Relaxed structures from a DFT study of the reaction Si-O + H2 → Si-H + H-O of one molecule with one Si-O bond in organosilicate glass (SiCOH) with two methyl groups to three Si (modelled as Si27C18O45H54)

They can include metastable forms, forms that only their symmetry keeps from distorting, and reference structures, such as a clean host or a free molecule. Many lattices were held, and may come from another functional. Learned potentials proposed many of the starting structures, and made any amorphous part.

A cell of the film after the reaction (18 C, 56 H, 45 O and 27 Si atoms), relaxed in r2SCAN+rVV10:
146
Lattice="12.1381 -0.1756 0.0355 -0.1779 12.2876 0.3125 0.0369 0.3095 12.2571" pbc="T T T"
O 11.994 0.495 0.112
O 1.036 7.086 0.221
Si 0.371 11.511 0.304
H 9.251 3.026 0.537
H 4.016 9.595 0.523
C 4.455 10.6 0.513
H 10.728 4.942 0.574
O 1.911 11.694 0.669
C 9.81 2.12 0.783
H 9.091 1.309 0.943
H 5.459 10.545 0.937
O 4.015 1 1.135
O 7.075 4.449 1.078
Si 10.709 9.094 1.159
Si 5.433 1.746 1.282
O 4.517 6.68 1.335
H 12.062 4.103 1.37
C 11.385 4.957 1.448
O 11.781 10.316 1.374
Si 3.33 11.732 1.425
H 8.693 10.437 1.516
Si 0.182 6.697 1.551
O 6.552 0.638 1.695
H 10.32 2.301 1.734
H 8.351 8.709 1.684
O 11.297 7.757 1.851
C 9.086 9.491 1.902
H 10.767 4.832 2.344
O 5.431 2.911 2.417
Si 6.558 4.1 2.604
O 1.21 6.553 2.797
Si 4.946 6.688 2.889
H 9.157 9.577 2.991
O 3.136 11.32 2.983
O 6.447 10.573 3.146
O 5.852 8.006 3.172
H 11.492 0.602 3.339
H 8.509 2.768 3.284
O 5.818 5.386 3.252
O 8.486 0.117 3.353
O 2.244 8.893 3.4
Si 6.743 12.153 3.377
H 11.107 11.149 3.476
H 1.6 1.311 3.686
C 7.956 3.622 3.683
H 8.649 4.465 3.792
O 3.634 6.691 3.837
Si 2.144 7.329 3.847
H 1.677 3.056 3.993
Si 5.92 9.344 4.066
Si 2.98 10.161 4.085
C 11.047 11.972 4.188
O 6.018 0.4 4.295
H 3.073 2.03 4.338
H 11.627 8.962 4.256
C 1.979 2.072 4.373
O 4.443 9.7 4.624
H 7.601 3.351 4.681
Si 9.371 12.185 4.888
H 11.798 11.801 4.965
O 1.516 7.224 5.332
C 11.355 8.793 5.303
O 6.917 9.163 5.32
O 11.162 6.024 5.435
H 10.265 8.732 5.36
O 2.143 10.675 5.359
O 9.494 1.236 5.507
H 11.473 5.13 5.626
O 8.86 10.907 5.764
Si 5.724 0.27 5.9
Si -0.017 7.431 5.899
H 11.68 9.662 5.88
Si 1.376 1.834 6.099
O 11.921 1.98 6.242
H 5.521 2.668 6.236
Si 7.564 10.181 6.432
O 3.986 12.218 6.429
H 9.58 4.133 6.492
H 0.874 4.905 6.565
O 1.618 0.322 6.651
Si 10.388 1.808 6.747
C 6.086 1.868 6.729
H 7.151 2.113 6.682
Si 2.574 11.473 6.725
O 6.457 11.329 6.795
H 3.863 5.435 6.878
O 2.183 2.855 7.088
C 9.741 3.433 7.318
O 0.121 7.459 7.516
Si 1.781 4.359 7.588
H 8.79 8.446 7.585
H 5.773 1.84 7.777
H 8.789 3.323 7.848
C 3.29 5.395 7.811
O 10.312 0.694 7.929
C 8.032 9.176 7.888
H 10.456 3.886 8.014
H 3.408 9.539 7.971
H 3.006 6.418 8.079
C 2.685 10.34 8.159
H 7.16 8.624 8.253
H 1.714 9.883 8.364
H 3.94 5 8.601
H 8.444 9.768 8.708
O 0.898 4.244 8.962
H 7.185 12.032 9.016
H 9.7 6.597 9.074
Si 11.973 7.513 9.119
H 2.99 10.879 9.062
Si 9.694 0.288 9.37
H 7.507 1.387 9.351
O 11.641 9.1 9.359
C 7.859 0.356 9.461
H 7.051 4.159 9.573
C 10.571 6.486 9.729
H 10.834 5.424 9.762
O 1.224 7.347 9.856
H 2.15 1.603 10.039
O 9.997 11.054 10.006
H 3.424 2.831 10.125
H 6.339 7.741 10.328
H 8.07 5.325 10.425
O 10.279 1.322 10.467
Si 1.216 3.818 10.507
C 7.596 4.342 10.507
Si 11.168 10.085 10.541
C 2.486 2.495 10.581
H 8.387 3.59 10.589
H 10.278 6.807 10.734
H 7.358 12.298 10.763
O 0.256 11.184 11.065
O 11.951 3.188 11.229
Si 1.856 6.761 11.216
O 3.411 7.193 11.247
O 1.728 5.151 11.289
C 6.173 7.896 11.399
H 2.704 2.213 11.613
O 5.15 5.26 11.649
H 5.972 8.958 11.559
Si 11.05 1.94 11.745
H 4.564 11.223 11.722
O 10.606 9.201 11.791
Si 6.425 4.282 11.917
H 7.106 7.649 11.919
Si 4.802 6.821 11.99
O 5.884 2.748 12.129

A cell of the film after the gas was taken out (18 C, 54 H, 45 O and 27 Si atoms), relaxed in r2SCAN+rVV10:
144
Lattice="12.1381 -0.1756 0.0355 -0.1779 12.2876 0.3125 0.0369 0.3095 12.2571" pbc="T T T"
O 1.084 7.321 0.192
H 10.775 5.178 0.321
H 3.978 9.626 0.618
C 4.429 10.625 0.561
H 9.271 3.17 0.666
O 1.919 11.852 0.652
C 9.825 2.245 0.84
H 9.1 1.438 0.997
Si 10.644 9.362 1.003
H 5.43 10.576 0.995
O 4.12 1.07 1.059
O 7.103 4.578 1.129
O 4.607 6.84 1.248
Si 5.515 1.833 1.296
H 11.955 4.351 1.336
C 11.299 5.223 1.28
O 11.703 10.579 1.27
H 8.598 10.672 1.336
Si 0.115 6.95 1.45
H 8.268 8.932 1.365
Si 3.341 11.84 1.41
O 11.223 8.014 1.686
C 8.978 9.705 1.681
O 6.636 0.771 1.81
H 10.385 2.367 1.772
H 10.547 5.141 2.073
O 5.407 3.028 2.397
Si 6.514 4.225 2.629
O 1.041 6.792 2.774
Si 4.921 6.835 2.825
H 8.976 9.724 2.773
O 3.12 11.505 2.985
O 5.746 5.515 3.24
O 5.817 8.137 3.191
O 6.4 10.699 3.236
O 8.628 0.029 3.345
H 8.436 2.879 3.362
O 2.147 9.107 3.365
Si 6.849 12.242 3.462
H 11.456 11.903 3.564
O 3.538 6.863 3.656
C 7.862 3.721 3.761
Si 2.07 7.533 3.762
H 0.659 1.397 3.946
H 8.55 4.555 3.934
Si 5.842 9.457 4.116
Si 2.912 10.344 4.079
H 10.916 10.323 4.11
H 2.253 2.115 4.202
H 0.812 3.137 4.272
H 10.843 6.007 4.374
C 11.034 11.368 4.418
O 6.288 0.559 4.456
C 1.205 2.145 4.523
O 4.348 9.809 4.622
H 7.457 3.413 4.73
H 10.739 7.734 4.737
Si 9.423 12.055 4.952
C 10.856 6.742 5.185
H 11.763 11.379 5.233
O 1.555 7.399 5.279
O 9.72 1.196 5.405
O 6.785 9.24 5.407
O 2.098 10.887 5.357
H 9.988 6.557 5.827
O 8.707 10.972 5.933
O 4.167 0.161 5.956
Si 5.764 0.385 5.997
H 10.083 4.196 6.038
Si 0.284 6.82 6.115
Si 1.117 1.886 6.346
H 5.686 2.772 6.522
O 0.629 5.276 6.502
Si 7.415 10.222 6.561
Si 2.644 11.644 6.707
O 1.707 0.449 6.816
Si 10.147 1.885 6.818
H 3.761 5.562 6.767
C 9.654 3.653 6.885
H 8.572 3.806 6.882
O 11.752 1.776 6.987
C 6.122 1.885 6.994
O 6.3 11.349 6.957
H 7.193 2.039 7.137
O 1.994 3.065 7.054
O 0.168 7.723 7.453
Si 1.662 4.571 7.557
H 8.691 8.495 7.649
C 3.23 5.524 7.724
H 10.065 4.095 7.801
H 3.682 9.703 7.773
O 9.411 1.053 8.006
H 5.664 1.78 7.984
H 3.036 6.553 8.046
C 7.895 9.172 7.979
C 2.957 10.466 8.076
H 7.047 8.564 8.305
H 2.033 9.966 8.377
H 3.893 5.06 8.465
H 8.273 9.744 8.829
O 0.841 4.484 8.961
H 9.707 6.945 9.046
H 3.354 10.988 8.953
Si 12.03 7.748 9.066
O 11.76 9.344 9.276
Si 9.432 0.414 9.491
H 7.206 4.26 9.621
H 10.819 5.679 9.603
H 6.971 11.802 9.629
C 10.597 6.75 9.654
O 10.098 11.308 9.745
O 1.256 7.526 9.823
H 2.077 1.802 10.019
H 7.178 1.031 10.236
H 3.332 3.046 10.171
H 6.324 7.773 10.178
Si 11.22 10.357 10.399
C 7.533 12.378 10.372
O 10.172 1.447 10.498
Si 1.113 4.013 10.492
H 8.156 5.478 10.484
C 2.382 2.689 10.586
C 7.718 4.478 10.566
H 8.534 3.757 10.674
H 10.348 7.008 10.69
O 0.289 11.44 10.981
O 11.813 3.393 11.147
Si 1.855 6.921 11.192
O 3.437 7.236 11.192
C 6.184 7.971 11.244
O 1.611 5.33 11.314
H 7.531 11.817 11.314
H 5.958 9.034 11.365
H 2.57 2.39 11.62
O 5.214 5.327 11.643
O 10.579 9.497 11.631
Si 10.997 2.113 11.723
H 7.136 7.767 11.746
H 4.555 11.195 11.757
Si 6.514 4.385 11.948
Si 4.848 6.899 11.913
O 6.031 2.83 12.157
O 12.094 1.054 12.284
Si 0.421 12.047 12.49

A cell of the film with the gas or its products, at a minimum along the reaction's path (18 C, 56 H, 45 O and 27 Si atoms), relaxed in r2SCAN+rVV10:
146
Lattice="12.579 0.0609 0.2249 0.062 11.8359 0.0011 0.2299 -0.0009 12.4264" pbc="T T T"
O 0.957 9.7 0.159
H 7.428 8.252 0.316
O 8.187 11.29 0.319
H 2.94 4.289 0.43
C 6.568 8.925 0.395
Si 2.502 9.25 0.374
O 12.012 0.141 0.473
Si 4.392 11.782 0.513
H 8.966 5.919 0.693
O 3.37 10.565 0.749
H 5.795 8.426 0.989
O 3.697 1.324 1.078
Si 2.233 2.025 1.052
C 10.85 9.485 1.14
H 6.007 6.252 1.185
Si 7.053 10.512 1.191
Si 12.346 10.537 1.163
H 11.641 3.04 1.252
C 2.407 3.833 1.27
H 5.463 4.571 1.316
H 10.61 6.225 1.275
O 5.763 11.503 1.315
H 1.427 4.312 1.361
H 9.863 4.641 1.525
C 9.67 5.718 1.508
H 2.209 7.073 1.509
H 9.974 10.038 1.482
H 6.822 2.741 1.725
H 4.364 5.892 1.729
H 6.306 2.205 1.756
C 5.402 5.56 1.779
C 2.617 8.056 1.772
H 10.984 8.605 1.776
H 3.646 7.921 2.118
O 1.295 1.419 2.219
H 2.97 4.035 2.185
H 9.088 1.83 2.522
O 0.262 10.821 2.468
H 2.042 8.442 2.621
O 7.655 10.272 2.681
Si 8.969 6.245 3.122
O 8.507 7.8 3.053
Si 0.488 0.411 3.178
O 7.668 5.316 3.466
Si 6.039 5.475 3.499
C 8.898 1.703 3.594
H 8.477 0.702 3.726
O 11.678 1.19 3.799
Si 8.226 9.232 3.788
H 8.142 2.44 3.883
H 2.819 5.417 3.881
H 10.56 10.024 3.851
H 1.065 5.37 4.164
O 5.401 4.206 4.287
O 10.064 6.061 4.324
O 5.672 6.826 4.351
O 1.386 0.139 4.499
Si 10.453 1.965 4.522
O 10.822 3.559 4.58
C 9.762 9.851 4.578
C 2.043 5.429 4.651
O 7.065 8.994 4.921
H 4.98 1.32 5.139
H 9.601 10.776 5.139
O 1.958 2.606 5.213
H 2.11 6.397 5.161
H 10.113 9.089 5.283
Si 10.345 4.88 5.396
H 6.67 1.692 5.517
Si 6.403 7.654 5.542
Si 1.618 1.123 5.762
C 5.634 1.858 5.832
Si 5.291 3.657 5.828
Si 2.274 4.073 5.871
O 10.352 1.454 6.074
O 8.999 4.546 6.241
O 7.581 6.752 6.2
O 3.81 4.037 6.418
O 11.529 5.332 6.413
H 7.397 11.084 6.448
O 2.814 0.584 6.697
O 0.28 1.125 6.652
O 6.386 4.442 6.746
O 5.329 8.004 6.686
H 5.514 1.418 6.824
H 12.702 7.966 6.923
H 11.688 9.412 6.869
Si 7.741 5.307 6.95
O 1.236 4.27 7.123
H 8.437 0.308 7.348
Si 11.377 1.605 7.321
O 4.111 10.214 7.272
H 8.795 10.403 7.296
C 8.012 11.166 7.351
C 12.107 8.65 7.536
Si 12.232 4.555 7.68
O 11.441 3.133 7.847
Si 2.964 11.227 7.786
Si 4.891 8.95 7.912
O 1.554 10.461 7.853
H 11.274 8.084 7.963
O 10.864 0.602 8.474
Si 0.524 9.448 8.594
C 8.047 5.563 8.745
O 6.171 9.493 8.742
Si 6.977 10.916 8.837
H 4.175 2.911 8.874
H 8.832 6.31 8.899
O 3.926 8.119 8.893
O 5.859 0.322 8.965
H 8.353 4.634 9.238
H 7.14 5.93 9.236
C 12.063 5.466 9.261
H 12.577 6.429 9.259
O 3.334 11.803 9.252
H 2.5 5.48 9.439
H 11.01 5.627 9.51
O 1.364 8.415 9.528
O 12.106 10.395 9.754
Si 4.575 0.722 9.886
C 4.314 2.539 9.896
Si 11.453 11.862 9.897
H 8.055 2.096 10.04
Si 2.806 7.85 10.038
H 12.505 4.854 10.055
O 7.852 10.85 10.205
H 5.159 3.076 10.338
C 2.72 6.041 10.354
O 12.48 1.086 10.475
H 3.408 2.782 10.459
H 3.686 5.689 10.734
O 10.212 11.754 10.911
C 7.992 1.753 11.079
H 1.954 5.798 11.097
Si 8.629 11.843 11.233
O 4.87 0.11 11.362
H 6.955 1.855 11.41
O 3.258 8.636 11.39
H 8.599 2.422 11.697
H 6.401 9.089 11.813
Si 12.722 1.433 12.048
O 1.736 1.655 12.053
H 12.003 3.807 12.084
H 10.665 2.702 12.429
H 10.887 9.15 12.541
C 11.73 2.883 12.602

A cell of the film with the gas or its products, at a minimum along the reaction's path (18 C, 56 H, 45 O and 27 Si atoms), relaxed in r2SCAN+rVV10:
146
Lattice="12.579 0.0609 0.2249 0.062 11.8359 0.0011 0.2299 -0.0009 12.4264" pbc="T T T"
O 7.921 11.318 0.188
Si 2.429 9.067 0.315
H 10.232 2.067 0.378
C 11.219 2.541 0.354
O 0.81 9.244 0.372
Si 4.204 11.665 0.423
H 3.028 4.295 0.568
O 3.072 10.532 0.583
H 5.913 8.137 0.702
C 10.622 9.789 0.943
O 3.547 1.23 0.976
Si 2.148 2.057 1.005
Si 6.885 10.373 1.026
Si 12.324 10.425 1.094
H 9.914 10.598 1.134
H 6.537 5.802 1.337
O 5.523 11.251 1.258
H 11.515 2.773 1.384
C 2.482 3.816 1.387
H 5.746 4.219 1.391
H 2.592 6.87 1.413
H 11.62 7.112 1.358
H 1.545 4.362 1.54
H 4.767 5.693 1.513
C 2.931 7.887 1.636
H 10.399 8.968 1.619
H 9.729 4.543 1.847
C 5.719 5.237 1.796
H 4.013 7.862 1.792
O 9.178 5.313 2.032
O 1.146 1.421 2.111
H 3.083 3.899 2.298
C 11.533 6.883 2.423
O 0.107 10.836 2.402
H 8.885 1.965 2.534
O 7.541 10.056 2.478
H 12.143 5.991 2.624
H 2.473 8.19 2.584
O 8.721 7.704 2.888
Si 9.81 6.496 2.973
H 11.982 7.707 2.989
Si 0.349 0.428 3.097
H 8.397 0.655 3.609
C 8.747 1.691 3.586
Si 5.968 5.199 3.617
Si 8.24 9.105 3.596
O 11.542 1.222 3.733
H 10.44 10.239 3.655
H 7.957 2.333 3.988
H 7.355 4.817 3.96
H 2.547 5.378 4.01
O 4.978 4.107 4.336
O 5.664 6.662 4.298
O 1.245 0.162 4.418
C 9.689 9.92 4.382
Si 10.312 1.941 4.51
H 0.846 5.538 4.51
O 9.925 6.061 4.541
O 10.656 3.539 4.632
O 7.131 8.783 4.753
C 1.876 5.454 4.869
H 9.399 10.787 4.982
H 10.164 9.2 5.06
H 4.785 1.2 5.181
O 1.718 2.61 5.243
H 2.125 6.381 5.399
H 6.47 1.646 5.492
Si 10.168 4.812 5.524
Si 6.372 7.544 5.459
Si 1.443 1.091 5.727
C 5.441 1.761 5.851
Si 5.031 3.545 5.878
O 10.213 1.365 6.041
Si 2.065 4.022 6.004
O 8.812 4.42 6.324
O 7.444 6.65 6.28
H 7.188 10.982 6.305
O 5.257 8.047 6.514
O 2.661 0.549 6.63
O 3.589 3.895 6.572
O 11.332 5.224 6.581
O 6.176 4.356 6.707
H 5.389 1.306 6.842
O 12.695 1.07 6.855
H 12.383 8.038 6.874
Si 7.535 5.189 6.998
H 11.378 9.494 6.974
H 8.261 0.226 7.138
H 8.619 10.32 7.111
O 4.019 10.208 7.182
C 7.837 11.084 7.181
Si 11.214 1.481 7.313
O 1.038 4.16 7.269
C 11.856 8.704 7.565
Si 2.85 11.187 7.71
Si 12.032 4.416 7.823
Si 4.793 8.92 7.785
O 1.459 10.386 7.778
O 11.255 2.982 7.904
H 11.065 8.126 8.051
O 10.711 0.454 8.452
Si 0.405 9.428 8.559
O 3.806 8.074 8.741
O 6.06 9.433 8.662
Si 6.877 10.853 8.72
H 4.099 2.857 8.844
C 7.766 5.402 8.808
O 5.765 0.256 8.902
H 8.591 6.092 9.009
O 3.226 11.764 9.176
H 7.979 4.452 9.308
H 2.385 5.401 9.304
H 6.863 5.829 9.257
C 11.845 5.284 9.427
H 12.298 6.279 9.414
O 1.237 8.319 9.408
H 10.789 5.38 9.701
Si 4.48 0.653 9.823
H 8.035 2.025 9.817
O 12.113 10.417 9.805
C 4.243 2.472 9.859
Si 2.696 7.776 9.898
Si 11.36 11.842 9.903
O 7.831 10.805 10.036
H 12.346 4.701 10.207
C 2.644 5.965 10.206
H 5.098 2.995 10.299
O 12.312 1.182 10.413
H 3.345 2.723 10.431
H 3.627 5.619 10.543
C 7.946 1.734 10.87
O 10.134 11.7 10.941
H 1.915 5.716 10.985
Si 8.518 11.814 11.113
H 6.91 1.892 11.181
O 3.11 8.567 11.26
O 4.828 11.846 11.291
H 8.576 2.409 11.459
H 6.263 9.005 11.583
Si 12.679 1.4 11.992
O 1.61 1.927 11.978
H 11.364 3.476 12.216
H 7.705 8.288 12.319
H 10.687 9.447 12.342
C 6.768 8.813 12.537
O 12.694 11.754 12.619

A cell of the film after the reaction (18 C, 56 H, 45 O and 27 Si atoms), relaxed in r2SCAN+rVV10:
146
Lattice="12.579 0.0609 0.2249 0.062 11.8359 0.0011 0.2299 -0.0009 12.4264" pbc="T T T"
O 7.929 11.32 0.183
C 11.209 2.483 0.322
Si 2.443 9.066 0.337
H 10.246 1.966 0.391
O 0.824 9.218 0.398
Si 4.206 11.671 0.418
H 3.019 4.298 0.548
O 3.071 10.542 0.59
H 5.898 8.15 0.669
C 10.633 9.781 0.935
O 3.556 1.241 0.965
Si 2.147 2.056 0.984
Si 6.889 10.375 1.014
Si 12.336 10.413 1.087
H 9.926 10.592 1.122
H 11.521 7.041 1.25
O 5.528 11.253 1.249
H 11.498 2.782 1.335
H 6.449 5.883 1.308
C 2.465 3.82 1.362
H 5.732 4.259 1.361
H 1.52 4.359 1.496
H 4.697 5.69 1.491
H 2.591 6.896 1.487
H 10.409 8.966 1.617
C 2.957 7.911 1.674
C 5.666 5.273 1.772
H 4.041 7.871 1.81
O 1.155 1.417 2.096
O 9.263 5.225 2.1
H 3.049 3.91 2.283
C 11.502 6.835 2.322
H 8.446 4.805 2.396
O 0.101 10.843 2.394
H 12.102 5.934 2.501
O 7.542 10.045 2.466
H 8.932 2.184 2.553
H 2.524 8.25 2.622
H 11.994 7.664 2.841
O 8.737 7.705 2.931
Si 9.822 6.48 2.988
Si 0.354 0.433 3.086
H 8.44 0.772 3.499
C 8.783 1.809 3.572
Si 5.911 5.234 3.595
Si 8.241 9.118 3.603
O 11.556 1.234 3.733
H 10.433 10.258 3.657
H 7.32 4.846 3.891
H 7.99 2.403 4.037
H 2.504 5.387 4.011
O 4.963 4.121 4.317
O 5.644 6.688 4.288
O 1.256 0.162 4.405
C 9.673 9.963 4.384
Si 10.348 1.982 4.515
H 0.802 5.502 4.512
O 9.992 6.087 4.566
O 10.749 3.559 4.698
O 7.119 8.803 4.753
C 1.834 5.447 4.872
H 9.372 10.85 4.947
H 10.14 9.269 5.093
H 4.745 1.213 5.155
O 1.732 2.603 5.246
H 6.439 1.641 5.441
H 2.057 6.38 5.401
Si 6.368 7.56 5.455
Si 10.214 4.835 5.552
Si 1.445 1.082 5.72
C 5.417 1.765 5.817
Si 5.022 3.551 5.862
O 10.212 1.367 6.03
Si 2.056 4.018 6.007
O 7.445 6.647 6.245
O 8.82 4.429 6.283
H 7.19 11.002 6.3
O 5.258 8.037 6.524
O 2.657 0.535 6.629
O 3.59 3.917 6.561
O 6.188 4.351 6.67
O 11.324 5.255 6.662
O 12.693 1.064 6.842
H 5.375 1.306 6.807
H 12.434 7.969 6.893
Si 7.545 5.188 6.966
H 11.41 9.413 6.96
H 8.251 0.256 7.135
H 8.63 10.355 7.101
O 4.016 10.197 7.185
C 7.839 11.108 7.175
Si 11.212 1.472 7.304
O 1.04 4.141 7.281
C 11.893 8.639 7.568
Si 2.844 11.175 7.711
Si 4.799 8.918 7.794
O 1.455 10.37 7.779
O 11.254 2.968 7.907
Si 12.038 4.399 7.865
H 11.104 8.057 8.055
O 10.711 0.435 8.436
Si 0.414 9.4 8.562
O 6.073 9.44 8.653
Si 6.881 10.865 8.713
H 4.051 2.842 8.832
C 7.778 5.397 8.775
O 3.826 8.073 8.763
O 5.759 0.26 8.893
H 8.619 6.069 8.977
H 6.884 5.843 9.225
O 3.222 11.754 9.175
H 7.972 4.443 9.275
H 2.41 5.396 9.321
O 1.258 8.317 9.434
C 11.879 5.221 9.495
H 12.323 6.221 9.498
Si 4.474 0.65 9.818
H 8.049 2.031 9.819
C 4.235 2.469 9.846
H 10.829 5.302 9.794
O 12.094 10.383 9.787
Si 2.716 7.773 9.921
Si 11.364 11.82 9.885
O 7.83 10.816 10.032
H 5.107 2.996 10.245
C 2.668 5.96 10.224
H 12.4 4.622 10.251
O 12.335 1.146 10.383
H 3.358 2.726 10.448
H 3.652 5.615 10.559
C 7.957 1.739 10.872
O 10.142 11.697 10.931
H 1.939 5.709 11.002
Si 8.528 11.818 11.109
H 6.919 1.894 11.178
O 3.132 8.556 11.287
O 4.827 11.843 11.284
H 8.587 2.411 11.464
H 6.276 9.021 11.557
Si 12.69 1.372 11.967
O 1.618 1.914 11.956
H 11.284 3.394 12.163
H 7.703 8.288 12.305
H 10.695 9.431 12.336
C 6.768 8.82 12.515
O 12.737 11.719 12.586

A cell of the film after the gas was taken out (18 C, 54 H, 45 O and 27 Si atoms), relaxed in r2SCAN+rVV10:
144
Lattice="12.579 0.0609 0.2249 0.062 11.8359 0.0011 0.2299 -0.0009 12.4264" pbc="T T T"
O 0.967 9.678 0.172
H 7.393 8.271 0.292
O 8.183 11.263 0.308
O 12.017 0.117 0.418
H 2.919 4.317 0.442
C 6.523 8.923 0.424
Si 2.522 9.256 0.369
Si 4.377 11.804 0.507
H 9.103 5.992 0.705
O 3.368 10.579 0.771
Si 2.204 2.042 1.021
O 3.672 1.349 1.055
H 5.806 8.406 1.07
C 10.846 9.477 1.116
Si 12.341 10.527 1.141
H 6.029 6.144 1.157
Si 7.031 10.521 1.189
H 11.612 2.998 1.272
C 2.35 3.852 1.252
H 1.36 4.318 1.296
O 5.762 11.543 1.292
H 5.556 4.448 1.36
H 10.727 6.261 1.357
H 9.969 10.034 1.448
C 9.77 5.766 1.544
H 2.221 7.063 1.465
H 9.946 4.686 1.553
H 4.402 5.738 1.722
C 2.668 8.027 1.732
C 5.454 5.454 1.783
H 10.976 8.603 1.761
H 3.709 7.853 2.021
O 1.261 1.428 2.179
H 2.863 4.057 2.196
O 0.227 10.836 2.448
H 9.058 1.917 2.502
H 2.146 8.408 2.617
O 7.632 10.285 2.68
Si 9.019 6.279 3.141
O 8.534 7.826 3.062
Si 0.46 0.427 3.15
O 7.726 5.33 3.459
Si 6.096 5.452 3.504
C 8.873 1.744 3.57
H 8.474 0.73 3.666
O 11.654 1.214 3.778
Si 8.22 9.256 3.789
H 10.535 10.094 3.839
H 8.104 2.454 3.89
H 2.855 5.421 3.898
H 1.098 5.377 4.171
O 5.488 4.19 4.325
O 5.699 6.815 4.323
O 10.091 6.103 4.366
O 1.374 0.154 4.459
Si 10.432 1.993 4.503
O 10.809 3.584 4.577
C 9.748 9.903 4.574
C 2.074 5.43 4.663
O 7.061 8.997 4.918
H 9.575 10.822 5.141
H 5.035 1.32 5.17
O 1.978 2.605 5.202
H 2.142 6.394 5.179
H 10.121 9.143 5.27
Si 10.36 4.9 5.418
Si 6.403 7.65 5.526
H 6.714 1.684 5.598
Si 1.613 1.121 5.732
C 5.671 1.854 5.883
Si 5.334 3.653 5.865
Si 2.3 4.064 5.874
O 10.332 1.47 6.053
O 7.579 6.756 6.198
O 9.017 4.569 6.269
O 3.837 4.029 6.419
O 11.558 5.325 6.43
H 7.394 11.078 6.447
O 0.268 1.123 6.611
O 2.799 0.562 6.668
O 5.312 7.988 6.659
O 6.407 4.446 6.804
H 5.521 1.413 6.87
H 11.641 9.381 6.899
Si 7.757 5.329 6.976
H 12.654 7.935 6.961
O 1.26 4.245 7.128
Si 11.368 1.599 7.294
O 4.096 10.197 7.25
H 8.784 10.39 7.301
H 8.428 0.296 7.36
C 8.002 11.154 7.354
C 12.07 8.63 7.572
Si 12.256 4.532 7.69
O 11.448 3.118 7.842
O 1.535 10.438 7.821
Si 2.944 11.207 7.759
Si 4.876 8.933 7.888
H 11.244 8.071 8.022
O 10.857 0.582 8.436
Si 0.51 9.446 8.598
O 6.157 9.471 8.72
H 4.156 2.887 8.83
C 8.077 5.633 8.761
Si 6.955 10.897 8.831
H 8.897 6.348 8.885
O 3.909 8.103 8.869
O 5.832 0.297 8.956
H 7.19 6.063 9.238
O 3.306 11.783 9.227
H 8.341 4.711 9.289
C 12.098 5.423 9.283
H 12.609 6.388 9.29
H 2.517 5.484 9.489
H 11.046 5.578 9.543
O 1.358 8.424 9.536
O 12.115 10.414 9.762
Si 4.543 0.705 9.866
C 4.287 2.523 9.855
Si 11.434 11.872 9.876
Si 2.807 7.867 10.039
H 7.978 2.092 10.061
H 12.547 4.802 10.065
O 7.816 10.833 10.208
H 5.131 3.062 10.297
O 12.436 1.126 10.447
H 3.378 2.775 10.411
C 2.72 6.065 10.395
H 3.68 5.726 10.799
O 10.182 11.759 10.875
C 7.95 1.737 11.098
H 1.942 5.837 11.13
Si 8.604 11.829 11.224
O 4.826 0.107 11.349
O 3.279 8.684 11.366
H 6.922 1.827 11.46
H 8.572 2.405 11.703
H 6.287 9.073 11.87
Si 12.7 1.437 12.024
O 1.713 1.675 12.018
H 11.954 3.8 12.12
H 10.632 2.672 12.449
H 10.886 9.13 12.52
C 11.696 2.861 12.62
